Relaxed crystal structures

FeCr2S4 (Fd-3m), relaxed in PBEsol:
{"group": "Fd-3m", "origin": 2, "cell": {"a": 9.696}, "sites": [["Cr", "16c", 0, 0, 0], ["Fe", "8b", 0.375, 0.375, 0.375], ["S", "32e", 0.243, 0.243, 0.243]]}

Cs5Fe4S9 (Immm), relaxed in r2SCAN:
{"group": "Immm", "cell": {"a": 7.163, "b": 28.903, "c": 5.44}, "sites": [["Cs", "2a", 0, 0, 0], ["Cs", "4g", 0, 0.4248, 0], ["Cs", "4g", 0, 0.2832, 0], ["Fe", "8l", 0, 0.1456, 0.2485], ["S", "2b", 0, 0.5, 0.5], ["S", "8n", 0.2452, 0.1467, 0], ["S", "4h", 0, 0.0846, 0.5], ["S", "4h", 0, 0.2067, 0.5]]}

Cs5Fe4S9 (C2/m), relaxed in r2SCAN:
{"group": "C2/m", "cell": {"a": 29.063, "b": 5.462, "c": 7.215, "beta": 101.39}, "sites": [["Cs", "2a", 0, 0, 0], ["Cs", "4i", 0.2815, 0, 0.2736], ["Cs", "4i", 0.4226, 0, 0.3901], ["Fe", "8j", 0.1429, 0.2486, 0.1656], ["S", "2c", 0, 0, 0.5], ["S", "4i", 0.1434, 0, 0.4109], ["S", "4i", 0.1441, 0, 0.9218], ["S", "4i", 0.2949, 0, 0.7836], ["S", "4i", 0.4192, 0, 0.8852]]}
